Relaxed structures from a DFT study of Zr on Ge's site at the extrinsic stacking fault on (111) in Ge (Fd-3m)

They can include metastable forms, forms that only their symmetry keeps from distorting, and reference structures, such as a clean host or a free molecule. Many lattices were held, and may come from another functional. Learned potentials proposed many of the starting structures, and made any amorphous part.

A periodic cell with the fault and a point defect at one site (167 Ge and 1 Zr atoms), relaxed in r2SCAN:
168
Lattice="12.0491 -6.9566 0 0 13.9131 0 0 0 22.9983" pbc="T T T"
Ge 6.025 -3.479 2.432
Ge 10.02 -3.466 2.397
Ge 4.021 -0.003 2.432
Ge 8.033 0 2.432
Ge 2.011 3.478 2.432
Ge 6.05 3.49 2.396
Ge 10.046 3.477 2.432
Ge 0.003 6.952 2.432
Ge 4.02 6.952 2.432
Ge 8.038 6.956 2.432
Ge 2.011 10.406 2.397
Ge 0.001 13.91 2.433
Ge 8.033 -4.638 3.249
Ge 12.02 -4.621 3.211
Ge 10.041 -1.159 3.248
Ge 4.052 2.336 3.211
Ge 8.039 2.319 3.248
Ge 6.031 5.797 3.249
Ge 0.003 9.271 3.249
Ge 4.02 9.27 3.248
Ge 2.012 12.715 3.211
Ge 6.028 -1.161 3.254
Ge 2.012 5.796 3.255
Ge 10.044 5.795 3.254
Ge 11.925 -4.567 5.654
Ge 6.024 -1.16 5.714
Ge 10.021 -1.138 5.709
Ge 8.065 2.326 5.709
Ge 12.046 2.288 5.71
Ge 4.146 2.39 5.654
Ge 2.01 5.792 5.714
Ge 6.05 5.817 5.709
Ge 10.045 5.796 5.714
Ge 4.028 9.242 5.709
Ge 8.006 9.283 5.709
Ge 2.012 12.607 5.654
Ge 8.031 -2.317 6.537
Ge 12.022 -2.284 6.535
Ge 6.073 1.165 6.535
Ge 10.044 1.158 6.542
Ge 8.039 4.638 6.537
Ge 12.036 4.594 6.535
Ge 4.049 4.672 6.535
Ge 2.011 8.109 6.537
Ge 6.028 8.114 6.543
Ge 9.998 8.121 6.535
Ge 4.036 11.548 6.535
Zr 2.012 1.158 6.567
Ge 10.041 -5.794 9.019
Ge 8.034 -2.32 9.016
Ge 12.046 -2.321 9.018
Ge 6.03 1.163 9.019
Ge 10.043 1.157 9.021
Ge 4.025 4.636 9.019
Ge 8.036 4.636 9.017
Ge 2.01 8.113 9.016
Ge 6.027 8.114 9.021
Ge 0.006 11.588 9.019
Ge 4.016 11.587 9.018
Ge 2.01 1.157 9.178
Ge 8.033 -4.638 9.843
Ge 6.025 -1.161 9.834
Ge 10.039 -1.162 9.842
Ge 8.036 2.319 9.843
Ge 2.01 5.793 9.835
Ge 6.029 5.795 9.843
Ge 10.044 5.796 9.835
Ge 0.003 9.27 9.842
Ge 4.016 9.27 9.843
Ge 12.025 -4.625 9.886
Ge 4.043 2.331 9.886
Ge 2.01 12.722 9.886
Ge 8.034 -4.636 12.298
Ge 12.032 -4.626 12.331
Ge 6.027 -1.16 12.292
Ge 10.041 -1.16 12.298
Ge 4.041 2.329 12.331
Ge 8.039 2.32 12.298
Ge 2.012 5.794 12.292
Ge 6.032 5.796 12.298
Ge 10.047 5.797 12.292
Ge 0.005 9.271 12.297
Ge 4.019 9.271 12.298
Ge 2.012 12.728 12.33
Ge 10.027 -3.471 13.141
Ge 0.003 -0.002 13.119
Ge 4.02 -0.003 13.12
Ge 8.034 0.001 13.116
Ge 2.011 3.478 13.12
Ge 6.043 3.486 13.141
Ge 10.047 3.477 13.116
Ge 0.002 6.952 13.115
Ge 4.02 6.952 13.116
Ge 8.038 6.957 13.116
Ge 2.011 10.414 13.141
Ge 6.024 10.433 13.115
Ge 6.026 -3.48 15.595
Ge 10.035 -3.475 15.614
Ge 0.002 -0.002 15.597
Ge 4.02 -0.002 15.598
Ge 8.035 -0.001 15.596
Ge 2.011 3.478 15.598
Ge 6.036 3.481 15.614
Ge 10.045 3.477 15.596
Ge 0.002 6.953 15.595
Ge 4.02 6.953 15.596
Ge 8.036 6.956 15.596
Ge 2.011 10.423 15.614
Ge 2.012 -1.162 16.418
Ge 6.028 -1.161 16.415
Ge 10.043 -1.156 16.424
Ge 0.002 2.318 16.419
Ge 4.021 2.318 16.419
Ge 8.042 2.316 16.423
Ge 2.012 5.795 16.416
Ge 6.03 5.801 16.424
Ge 10.045 5.796 16.416
Ge 0 9.27 16.424
Ge 4.024 9.27 16.424
Ge 8.031 9.273 16.424
Ge 2.011 -1.161 18.875
Ge 6.025 -1.16 18.869
Ge 10.043 -1.158 18.879
Ge 0.003 2.317 18.876
Ge 4.019 2.317 18.876
Ge 8.038 2.316 18.879
Ge 2.011 5.793 18.869
Ge 6.028 5.798 18.879
Ge 10.046 5.797 18.869
Ge 0 9.271 18.879
Ge 4.021 9.271 18.879
Ge 8.032 9.273 18.879
Ge 10.044 -5.799 19.691
Ge 4.02 -2.32 19.691
Ge 8.03 -2.317 19.685
Ge 2.012 1.158 19.696
Ge 6.028 1.158 19.691
Ge 10.044 1.158 19.701
Ge 0.004 4.637 19.691
Ge 4.019 4.637 19.691
Ge 8.041 4.639 19.685
Ge 2.011 8.108 19.685
Ge 6.028 8.114 19.701
Ge 0.003 11.593 19.691
Ge 10.044 -5.799 22.148
Ge 4.019 -2.321 22.148
Ge 8.025 -2.315 22.139
Ge 6.028 1.158 22.148
Ge 0.003 4.636 22.148
Ge 4.02 4.636 22.148
Ge 8.047 4.642 22.139
Ge 2.011 8.102 22.139
Ge 0.003 11.592 22.148
Ge 2.011 1.157 22.155
Ge 10.044 1.157 22.157
Ge 6.027 8.114 22.157
Ge 10.032 -3.473 22.946
Ge 6.041 3.484 22.945
Ge 2.012 10.419 22.946
Ge 6.026 -3.479 22.971
Ge 0.003 -0.002 22.972
Ge 4.021 -0.002 22.972
Ge 8.034 0 22.971
Ge 2.012 3.477 22.972
Ge 10.047 3.478 22.971
Ge 0.003 6.953 22.971
Ge 4.02 6.952 22.971
Ge 8.038 6.956 22.971

A periodic cell with the fault and a point defect at one site (167 Ge and 1 Zr atoms), relaxed in r2SCAN:
168
Lattice="12.0491 -6.9566 0 0 13.9131 0 0 0 22.9983" pbc="T T T"
Ge 4.017 0.029 0.063
Ge 2.034 3.464 0.063
Ge 6 3.464 0.062
Ge 10.037 -3.477 2.416
Ge 0.002 0.001 2.435
Ge 8.03 0.001 2.435
Ge 12.046 0.002 2.417
Ge 10.044 3.479 2.417
Ge 4.016 6.954 2.435
Ge 8.036 6.958 2.417
Ge 2.008 10.43 2.417
Ge 6.025 10.43 2.418
Ge 4.016 0.113 2.555
Ge 2.106 3.421 2.555
Ge 5.927 3.422 2.554
Ge 8.034 -4.638 3.24
Ge 2.02 -1.165 3.226
Ge 6.014 -1.165 3.227
Ge 10.041 -1.159 3.238
Ge 0.001 2.332 3.226
Ge 8.032 2.332 3.227
Ge 1.998 5.79 3.227
Ge 6.036 5.79 3.227
Ge 10.041 5.797 3.237
Ge 0.001 9.275 3.24
Ge 4.017 9.275 3.238
Ge 4.018 2.319 3.783
Ge 8.033 -4.638 5.696
Ge 11.935 -4.63 5.675
Ge 6.077 -1.262 5.676
Ge 10.047 -1.163 5.697
Ge 8.148 2.327 5.676
Ge 10.036 5.794 5.696
Ge 1.945 5.894 5.676
Ge 6.089 5.892 5.677
Ge 0 9.276 5.696
Ge 4.017 9.283 5.697
Ge 1.958 12.651 5.676
Ge 1.798 1.038 6.413
Ge 6.235 1.039 6.415
Ge 4.017 4.88 6.416
Ge 8.077 -2.358 6.538
Ge 4.018 -2.316 6.523
Ge 10.096 1.14 6.538
Ge 0.003 4.638 6.523
Ge 8.033 4.638 6.523
Ge 12.006 4.601 6.537
Ge 9.987 8.097 6.537
Ge 1.997 8.174 6.538
Ge 6.035 8.173 6.537
Zr 4.016 2.319 6.775
Ge 1.945 1.123 8.924
Ge 6.09 1.122 8.925
Ge 4.017 4.713 8.926
Ge 8.036 -2.324 9.012
Ge 12.038 -2.312 9
Ge 10.048 1.16 9.012
Ge 8.043 4.643 9
Ge 12.047 4.634 9.011
Ge 2.006 8.121 9.012
Ge 6.028 8.121 9.011
Ge 10.036 8.115 9.011
Ge 4.017 11.582 9.001
Ge 4.017 2.319 9.741
Ge 8.033 -4.638 9.845
Ge 12.045 -4.627 9.822
Ge 6.017 -1.169 9.824
Ge 10.035 -1.157 9.839
Ge 8.037 2.329 9.824
Ge 1.996 5.795 9.824
Ge 6.036 5.795 9.824
Ge 10.045 5.799 9.839
Ge 0 9.276 9.845
Ge 4.016 9.269 9.839
Ge 2.016 12.745 9.823
Ge 4.018 2.319 12.239
Ge 8.034 -4.637 12.297
Ge 2.006 -1.159 12.279
Ge 6.03 -1.159 12.28
Ge 10.044 -1.16 12.292
Ge 0 2.316 12.279
Ge 8.036 2.316 12.28
Ge 2.011 5.801 12.28
Ge 6.024 5.8 12.28
Ge 10.04 5.796 12.292
Ge 0.001 9.276 12.297
Ge 4.018 9.278 12.292
Ge 6.025 -3.476 13.114
Ge 10.043 -3.479 13.114
Ge -0.001 -0.001 13.111
Ge 4.017 0.002 13.087
Ge 8.035 -0.001 13.113
Ge 2.011 3.477 13.086
Ge 6.023 3.477 13.087
Ge 10.039 3.478 13.114
Ge 0.002 6.955 13.114
Ge 4.017 6.958 13.112
Ge 8.031 6.955 13.114
Ge 2.009 10.437 13.114
Ge 6.025 -3.474 15.595
Ge 10.045 -3.481 15.595
Ge 4.017 0.009 15.579
Ge 8.036 -0.002 15.597
Ge 2.017 3.473 15.578
Ge 6.016 3.473 15.579
Ge 10.037 3.476 15.596
Ge 0.004 6.954 15.595
Ge 4.017 6.959 15.597
Ge 8.029 6.954 15.595
Ge 12.047 6.955 15.596
Ge 2.009 10.439 15.595
Ge 8.034 -4.637 16.415
Ge 2.013 -1.153 16.415
Ge 6.021 -1.153 16.415
Ge 10.048 -1.162 16.423
Ge 0.009 2.32 16.415
Ge 4.017 2.319 16.42
Ge 8.026 2.32 16.416
Ge 2.013 5.79 16.415
Ge 6.022 5.79 16.415
Ge 10.037 5.794 16.423
Ge 0.001 9.276 16.415
Ge 4.017 9.282 16.423
Ge 8.033 -4.638 18.874
Ge 2.013 -1.152 18.879
Ge 6.02 -1.152 18.879
Ge 10.05 -1.165 18.886
Ge 0.009 2.319 18.879
Ge 4.017 2.319 18.883
Ge 8.024 2.319 18.88
Ge 2.013 5.789 18.879
Ge 6.02 5.789 18.879
Ge 10.032 5.792 18.885
Ge 0 9.275 18.874
Ge 4.017 9.285 18.886
Ge 10.045 -5.797 19.688
Ge 4.017 -2.305 19.718
Ge 8.032 -2.316 19.689
Ge 2.013 1.162 19.714
Ge 6.02 1.162 19.715
Ge 10.039 1.16 19.689
Ge 0.013 4.631 19.718
Ge 4.017 4.633 19.714
Ge 8.021 4.631 19.718
Ge 2.01 8.113 19.688
Ge 6.024 8.113 19.689
Ge 0.003 11.597 19.688
Ge 10.045 -5.798 22.146
Ge 8.031 -2.315 22.147
Ge 10.036 1.159 22.147
Ge 2.011 8.112 22.146
Ge 6.022 8.112 22.147
Ge 0.002 11.598 22.146
Ge 4.017 -2.289 22.189
Ge 2.02 1.166 22.182
Ge 6.013 1.166 22.182
Ge 0.027 4.622 22.189
Ge 4.016 4.624 22.181
Ge 8.007 4.622 22.189
Ge 10.04 -3.476 22.96
Ge 0.004 0.002 22.973
Ge 8.03 0.002 22.974
Ge 12.047 0.001 22.961
Ge 10.043 3.48 22.961
Ge 4.017 6.952 22.974
Ge 8.036 6.957 22.961
Ge 2.01 10.432 22.96
Ge 6.024 10.432 22.962

A periodic cell with the fault and a point defect at one site (167 Ge and 1 Zr atoms), relaxed in r2SCAN:
168
Lattice="12.0491 -6.9566 0 0 13.9131 0 0 0 22.9983" pbc="T T T"
Ge 3.984 -0.101 2.344
Ge 1.905 3.5 2.344
Ge 10.009 -3.494 2.437
Ge 8.013 -0.015 2.438
Ge 12.024 -0.012 2.439
Ge 10.004 3.469 2.448
Ge 3.994 6.946 2.438
Ge 8.007 6.928 2.448
Ge 12.038 6.95 2.441
Ge 1.979 10.414 2.437
Ge 6.002 10.418 2.439
Ge 5.939 3.428 2.453
Ge 3.805 2.197 3.09
Ge 12.015 -4.642 3.264
Ge 6.01 -1.173 3.254
Ge 10.021 -1.174 3.259
Ge 7.988 2.3 3.274
Ge 12.018 2.309 3.258
Ge 1.989 5.791 3.255
Ge 5.986 5.767 3.274
Ge 10.028 5.789 3.26
Ge 3.994 9.264 3.259
Ge 8.009 9.253 3.258
Ge 1.988 12.726 3.264
Zr 4.773 2.755 5.41
Ge 6.066 -1.27 5.717
Ge 10.041 -1.154 5.718
Ge 2.072 -1.024 5.72
Ge 0.149 2.306 5.72
Ge 10.046 5.8 5.717
Ge 1.934 5.888 5.717
Ge 8.1 9.235 5.714
Ge 4.022 9.272 5.718
Ge -0.001 9.353 5.714
Ge 8.001 2.282 5.753
Ge 5.977 5.788 5.752
Ge 2.403 1.387 6.371
Ge 10.137 -5.8 6.527
Ge 8.074 -2.375 6.545
Ge 12.043 -2.322 6.533
Ge 10.059 1.178 6.546
Ge 6.05 8.122 6.546
Ge 1.981 8.18 6.545
Ge 4.011 11.59 6.533
Ge 0.046 11.678 6.527
Ge 8.021 4.631 6.551
Ge 6.075 0.945 6.71
Ge 3.856 4.788 6.709
Ge 2.075 1.198 8.883
Ge 10.077 -5.791 9.008
Ge 4.024 -2.315 9.016
Ge 8.048 -2.316 9.026
Ge 10.064 1.171 9.026
Ge 0.008 4.641 9.015
Ge 8.039 4.641 9.033
Ge 2.018 8.127 9.026
Ge 6.046 8.13 9.026
Ge 0.024 11.622 9.008
Ge 6.074 1.134 9.138
Ge 4.02 4.692 9.138
Ge 8.064 -4.635 9.837
Ge 10.054 -1.152 9.842
Ge 2.031 -1.106 9.803
Ge 0.058 2.311 9.803
Ge 10.055 5.805 9.835
Ge 0.019 9.301 9.837
Ge 4.03 9.282 9.843
Ge 6.033 -1.194 9.886
Ge 4.032 2.328 9.855
Ge 8.073 2.33 9.878
Ge 1.983 5.821 9.886
Ge 6.054 5.826 9.878
Ge 8.05 -4.636 12.293
Ge 6.03 -1.176 12.328
Ge 10.048 -1.152 12.297
Ge 2.021 -1.138 12.267
Ge 0.025 2.319 12.267
Ge 4.03 2.327 12.307
Ge 8.053 2.329 12.324
Ge 1.997 5.809 12.328
Ge 6.044 5.81 12.323
Ge 10.052 5.803 12.292
Ge 0.011 9.289 12.293
Ge 4.027 9.278 12.297
Ge 10.061 -3.478 13.102
Ge 0.011 0.006 13.107
Ge 4.021 0.005 13.123
Ge 8.037 0 13.121
Ge 12.043 0.017 13.133
Ge 2.015 3.48 13.123
Ge 6.035 3.484 13.129
Ge 10.059 3.49 13.13
Ge 4.019 6.96 13.121
Ge 8.052 6.965 13.13
Ge 6.037 10.421 13.133
Ge 2.019 10.452 13.102
Ge 10.043 -3.48 15.586
Ge 4.012 -0.003 15.601
Ge 8.028 0 15.596
Ge 12.04 0.006 15.608
Ge 2.004 3.476 15.601
Ge 6.025 3.479 15.605
Ge 10.045 3.482 15.606
Ge 4.014 6.952 15.596
Ge 8.038 6.958 15.606
Ge 12.048 6.955 15.59
Ge 2.008 10.437 15.586
Ge 6.026 10.424 15.608
Ge 8.039 -4.638 16.425
Ge 12.044 -4.642 16.418
Ge 6.022 -1.163 16.418
Ge 10.031 -1.161 16.413
Ge 4.014 2.317 16.421
Ge 8.035 2.319 16.42
Ge 2.003 5.796 16.418
Ge 6.025 5.799 16.42
Ge 10.043 5.798 16.429
Ge 0.003 9.28 16.425
Ge 4.011 9.268 16.413
Ge 2.003 12.751 16.418
Ge 12.033 -4.645 18.875
Ge 6.013 -1.167 18.876
Ge 10.019 -1.161 18.865
Ge 4.005 2.312 18.878
Ge 8.025 2.314 18.876
Ge 12.041 2.315 18.882
Ge 1.996 5.791 18.876
Ge 6.017 5.793 18.876
Ge 10.03 5.791 18.887
Ge 4.004 9.257 18.865
Ge 8.025 9.271 18.882
Ge 1.993 12.743 18.875
Ge 8.019 -2.324 19.698
Ge 12.024 -2.319 19.67
Ge 1.994 1.151 19.688
Ge 6.017 1.155 19.691
Ge 10.031 1.154 19.695
Ge 4.009 4.633 19.691
Ge 8.018 4.629 19.703
Ge 12.036 4.631 19.705
Ge 1.997 8.107 19.698
Ge 6.015 8.11 19.695
Ge 10.028 8.109 19.705
Ge 4.004 11.572 19.67
Ge 12.002 -2.315 22.119
Ge 1.984 1.145 22.144
Ge 6.008 1.14 22.149
Ge 3.992 4.633 22.149
Ge 3.996 11.551 22.119
Ge 8.011 -2.33 22.156
Ge 10.021 1.152 22.155
Ge 8.005 4.622 22.166
Ge 12.027 4.626 22.164
Ge 1.988 8.103 22.157
Ge 6.008 8.103 22.155
Ge 10.02 8.102 22.164
Ge 3.998 -0.049 22.907
Ge 1.957 3.487 22.907
Ge 10.018 -3.489 22.975
Ge 8.017 -0.011 22.976
Ge 12.027 -0.009 22.974
Ge 5.989 3.458 22.98
Ge 10.015 3.466 22.984
Ge 3.999 6.948 22.976
Ge 8.009 6.94 22.984
Ge 12.029 6.945 22.981
Ge 1.988 10.42 22.975
Ge 6.006 10.42 22.974

A periodic cell with the fault and a point defect at one site (167 Ge and 1 Zr atoms), relaxed in r2SCAN:
168
Lattice="12.0491 -6.9566 0 0 13.9131 0 0 0 22.9983" pbc="T T T"
Ge 6.021 -3.476 2.433
Ge 10.039 -3.477 2.433
Ge 4.014 -0.011 2.407
Ge 8.033 0 2.438
Ge 12.047 0 2.433
Ge 1.996 3.485 2.408
Ge 6.032 3.485 2.406
Ge 10.037 3.48 2.433
Ge 4.014 6.961 2.438
Ge 8.029 6.956 2.433
Ge 12.044 6.956 2.438
Ge 2.006 10.437 2.432
Ge 8.031 -4.636 3.247
Ge 4.015 2.32 3.169
Ge 12.047 2.32 3.247
Ge 12.046 -4.637 3.253
Ge 2.005 -1.159 3.252
Ge 6.024 -1.158 3.253
Ge 10.042 -1.16 3.257
Ge 8.032 2.32 3.253
Ge 2.006 5.8 3.253
Ge 6.022 5.799 3.253
Ge 10.037 5.797 3.256
Ge 4.014 9.28 3.257
Ge 8.031 -4.637 5.704
Ge 11.987 -4.641 5.715
Ge 6.057 -1.209 5.715
Ge 10.044 -1.161 5.717
Ge 8.09 2.316 5.716
Ge 12.047 2.32 5.704
Ge 10.034 5.796 5.716
Ge 1.979 5.854 5.715
Ge 6.049 5.852 5.716
Ge 4.014 9.283 5.717
Ge 1.972 12.705 5.715
Zr 4.016 2.32 5.818
Ge 4.015 -2.314 6.543
Ge 8.058 -2.347 6.541
Ge 10.077 1.151 6.54
Ge 0.001 4.638 6.543
Ge 8.029 4.638 6.543
Ge 12.02 4.611 6.541
Ge 10.002 8.108 6.541
Ge 1.994 8.156 6.541
Ge 6.033 8.155 6.54
Ge 1.843 1.066 6.59
Ge 6.186 1.066 6.592
Ge 4.014 4.827 6.592
Ge 4.014 -2.319 9.024
Ge 8.035 -2.323 9.021
Ge 12.046 -2.317 9.023
Ge 1.966 1.138 9.047
Ge 6.063 1.137 9.049
Ge 10.045 1.159 9.02
Ge 8.031 4.639 9.024
Ge 12.043 4.634 9.021
Ge 4.014 4.685 9.048
Ge 2.004 8.123 9.021
Ge 6.024 8.123 9.02
Ge 10.033 8.116 9.021
Ge 10.038 -1.159 9.845
Ge 4.013 2.32 9.8
Ge 12.046 2.32 9.848
Ge 10.038 5.798 9.845
Ge 4.013 9.276 9.845
Ge 8.03 9.276 9.848
Ge 12.029 -4.631 9.86
Ge 6.024 -1.177 9.86
Ge 8.047 2.326 9.861
Ge 1.991 5.809 9.86
Ge 6.036 5.809 9.861
Ge 2.003 12.736 9.86
Ge 8.031 -4.636 12.302
Ge 12.041 -4.632 12.309
Ge 6.023 -1.166 12.309
Ge 10.038 -1.157 12.299
Ge 4.015 2.321 12.269
Ge 8.039 2.325 12.309
Ge 2 5.803 12.309
Ge 6.031 5.803 12.309
Ge 10.041 5.8 12.299
Ge -0.001 9.277 12.302
Ge 4.015 9.275 12.299
Ge 2.007 12.747 12.309
Ge 10.033 -3.473 13.128
Ge -0.001 0.002 13.119
Ge 4.014 0.006 13.114
Ge 8.03 0.002 13.119
Ge 12.041 0.004 13.128
Ge 2.01 3.477 13.114
Ge 6.018 3.477 13.113
Ge 10.045 3.483 13.128
Ge 4.014 6.957 13.119
Ge 8.037 6.961 13.128
Ge 2.007 10.429 13.128
Ge 6.022 10.429 13.128
Ge 10.036 -3.475 15.605
Ge -0.001 0.002 15.597
Ge 4.014 0.004 15.595
Ge 8.03 0.002 15.597
Ge 12.044 0.002 15.605
Ge 2.008 3.478 15.595
Ge 6.02 3.478 15.595
Ge 10.042 3.482 15.604
Ge 4.015 6.957 15.597
Ge 8.034 6.959 15.605
Ge 2.006 10.433 15.604
Ge 6.022 10.433 15.605
Ge 8.031 -4.636 16.427
Ge 2.008 -1.158 16.418
Ge 6.022 -1.157 16.418
Ge 10.035 -1.155 16.422
Ge -0.001 2.322 16.418
Ge 4.015 2.321 16.422
Ge 8.031 2.322 16.418
Ge 12.048 2.32 16.427
Ge 2.007 5.798 16.418
Ge 6.024 5.798 16.418
Ge 10.044 5.801 16.422
Ge 4.015 9.272 16.422
Ge 8.031 -4.636 18.883
Ge 12.047 -4.636 18.876
Ge 2.007 -1.158 18.876
Ge 6.022 -1.158 18.875
Ge 10.034 -1.155 18.875
Ge 4.014 2.32 18.88
Ge 8.03 2.321 18.876
Ge 12.047 2.32 18.883
Ge 2.006 5.798 18.876
Ge 6.023 5.798 18.876
Ge 10.044 5.802 18.875
Ge 4.015 9.271 18.875
Ge 10.041 -5.794 19.697
Ge 8.03 -2.316 19.697
Ge 12.042 -2.314 19.685
Ge 2.006 1.161 19.696
Ge 6.024 1.16 19.696
Ge 10.038 1.162 19.697
Ge 4.015 4.64 19.696
Ge 8.036 4.642 19.685
Ge 2.007 8.116 19.697
Ge 6.023 8.116 19.697
Ge 0 11.597 19.697
Ge 4.015 11.59 19.685
Ge 12.037 -2.312 22.139
Ge 8.041 4.645 22.139
Ge 4.015 11.585 22.139
Ge 10.04 -5.794 22.155
Ge 8.029 -2.316 22.155
Ge 2.005 1.16 22.155
Ge 6.024 1.16 22.154
Ge 10.037 1.162 22.155
Ge 4.014 4.641 22.155
Ge 2.006 8.115 22.155
Ge 6.023 8.115 22.156
Ge 0 11.596 22.155
Ge 12.047 -6.955 22.977
Ge 10.038 -3.474 22.971
Ge 4.015 -0.015 22.953
Ge 8.031 0.002 22.977
Ge 12.045 0.002 22.971
Ge 1.992 3.488 22.953
Ge 6.038 3.489 22.952
Ge 10.041 3.482 22.972
Ge 4.015 6.959 22.977
Ge 8.033 6.959 22.972
Ge 2.008 10.435 22.971
Ge 6.022 10.434 22.972

A periodic cell with the fault and a point defect at one site (167 Ge and 1 Zr atoms), relaxed in r2SCAN:
168
Lattice="12.0491 -6.9566 0 0 13.9131 0 0 0 22.9983" pbc="T T T"
Ge 3.969 -0.021 -0.002
Zr 0.76 0.439 2.12
Ge 6.022 -3.477 2.44
Ge 9.956 -3.388 2.439
Ge 8.025 0.072 2.44
Ge 6.029 3.481 2.441
Ge 10.103 3.616 2.445
Ge 4.076 6.913 2.44
Ge 8.184 6.941 2.445
Ge 0 6.953 2.44
Ge 2.044 10.316 2.439
Ge 3.976 -0.039 2.477
Ge 1.953 3.461 2.477
Ge 10.444 6.029 3.093
Ge 8.079 2.399 3.244
Ge 6.119 5.797 3.244
Ge 6.034 -1.147 3.266
Ge 10.011 -1.097 3.264
Ge 4.004 2.312 3.265
Ge 12.036 2.313 3.256
Ge 2.024 5.798 3.266
Ge 4.056 9.218 3.264
Ge 8.021 9.266 3.256
Ge 11.87 -4.503 3.419
Ge 2.038 12.532 3.419
Ge 10.119 5.841 5.586
Ge 8.048 -4.631 5.718
Ge 6.044 -1.145 5.727
Ge 10.052 -1.144 5.725
Ge 4.023 2.323 5.724
Ge 8.054 2.349 5.703
Ge 2.032 5.806 5.727
Ge 6.063 5.8 5.703
Ge 0.013 9.284 5.717
Ge 4.036 9.276 5.725
Ge 12.042 -4.575 5.831
Ge 2.059 12.716 5.83
Ge 8.05 -2.312 6.542
Ge 2.018 1.165 6.545
Ge 6.047 1.181 6.533
Ge 10.05 1.176 6.539
Ge 4.047 4.646 6.533
Ge 8.108 4.68 6.488
Ge 2.024 8.128 6.541
Ge 6.044 8.116 6.539
Ge 4.076 -2.333 6.598
Ge 12.046 4.645 6.555
Ge 0.018 4.697 6.597
Ge 10.046 8.109 6.556
Ge 10.046 -5.796 9.031
Ge 8.044 -2.317 9.023
Ge 2.016 1.163 9.026
Ge 6.037 1.17 9.014
Ge 10.046 1.167 9.019
Ge 4.032 4.642 9.014
Ge 8.063 4.654 8.984
Ge 2.017 8.124 9.022
Ge 6.034 8.115 9.019
Ge 0.004 11.597 9.031
Ge 4.047 -2.325 9.062
Ge 0.011 4.666 9.062
Ge 8.036 -4.636 9.846
Ge 2.019 -1.161 9.843
Ge 0.005 2.328 9.843
Ge 4.025 2.323 9.839
Ge 8.041 2.337 9.829
Ge 6.045 5.794 9.828
Ge 0.004 9.276 9.846
Ge 6.046 -1.146 9.853
Ge 10.039 -1.147 9.855
Ge 2.031 5.808 9.852
Ge 10.05 5.802 9.854
Ge 4.027 9.266 9.855
Ge 8.031 -4.637 12.299
Ge 2.011 -1.16 12.297
Ge 6.034 -1.15 12.301
Ge 10.037 -1.156 12.303
Ge 0.002 2.32 12.296
Ge 4.021 2.32 12.293
Ge 8.034 2.326 12.287
Ge 2.022 5.799 12.301
Ge 6.032 5.793 12.287
Ge 10.043 5.797 12.304
Ge 0.001 9.273 12.299
Ge 4.018 9.269 12.303
Ge 6.02 -3.473 13.11
Ge 10.04 -3.479 13.117
Ge 0.002 0 13.118
Ge 4.018 0.002 13.115
Ge 8.035 0.009 13.124
Ge 2.011 3.478 13.115
Ge 6.025 3.478 13.119
Ge 10.039 3.476 13.117
Ge 0.003 6.949 13.11
Ge 4.026 6.952 13.124
Ge 8.03 6.955 13.117
Ge 2.008 10.433 13.117
Ge 10.03 -3.485 15.596
Ge 4.009 -0.003 15.594
Ge 8.024 -0.001 15.603
Ge 12.042 -0.02 15.584
Ge 2.002 3.472 15.594
Ge 6.013 3.471 15.602
Ge 10.028 3.467 15.595
Ge 4.011 6.948 15.602
Ge 8.017 6.95 15.595
Ge 12.04 6.95 15.597
Ge 1.997 10.427 15.596
Ge 6.004 10.437 15.584
Ge 12.043 -4.642 16.414
Ge 6.014 -1.162 16.42
Ge 10.031 -1.167 16.418
Ge 4.003 2.31 16.426
Ge 8.02 2.314 16.428
Ge 12.038 2.295 16.394
Ge 2.001 5.788 16.42
Ge 6.014 5.788 16.428
Ge 10.028 5.789 16.411
Ge 4.006 9.27 16.418
Ge 8.008 9.277 16.394
Ge 2.002 12.749 16.414
Ge 12.029 2.273 18.841
Ge 7.984 9.28 18.841
Ge 12.024 -4.643 18.871
Ge 6.004 -1.167 18.879
Ge 10.021 -1.173 18.877
Ge 3.99 2.303 18.888
Ge 8.01 2.307 18.886
Ge 1.993 5.782 18.879
Ge 6.004 5.783 18.886
Ge 10.017 5.782 18.865
Ge 3.996 9.264 18.877
Ge 1.992 12.733 18.871
Ge 12.031 4.587 19.627
Ge 9.989 8.124 19.626
Ge 8.011 -2.327 19.693
Ge 12.031 -2.328 19.698
Ge 1.974 1.138 19.697
Ge 5.999 1.147 19.708
Ge 10.02 1.144 19.697
Ge 3.994 4.62 19.707
Ge 8.014 4.626 19.702
Ge 1.991 8.1 19.694
Ge 6.001 8.105 19.697
Ge 4 11.582 19.698
Ge 12.015 4.535 22.063
Ge 9.935 8.138 22.063
Ge 8.005 -2.331 22.156
Ge 12.024 -2.33 22.158
Ge 1.923 1.11 22.166
Ge 5.985 1.15 22.169
Ge 10.009 1.138 22.158
Ge 3.989 4.608 22.169
Ge 8.021 4.63 22.159
Ge 1.985 8.098 22.156
Ge 5.992 8.099 22.158
Ge 3.994 11.577 22.158
Ge 11.84 6.835 22.802
Ge 10.018 -3.485 22.974
Ge 7.999 -0.011 22.98
Ge 12.026 -0.011 22.979
Ge 1.968 3.447 22.996
Ge 6.012 3.47 22.982
Ge 10.019 3.45 22.986
Ge 3.991 6.933 22.979
Ge 7.998 6.95 22.985
Ge 1.991 10.418 22.975
Ge 6.003 10.419 22.979
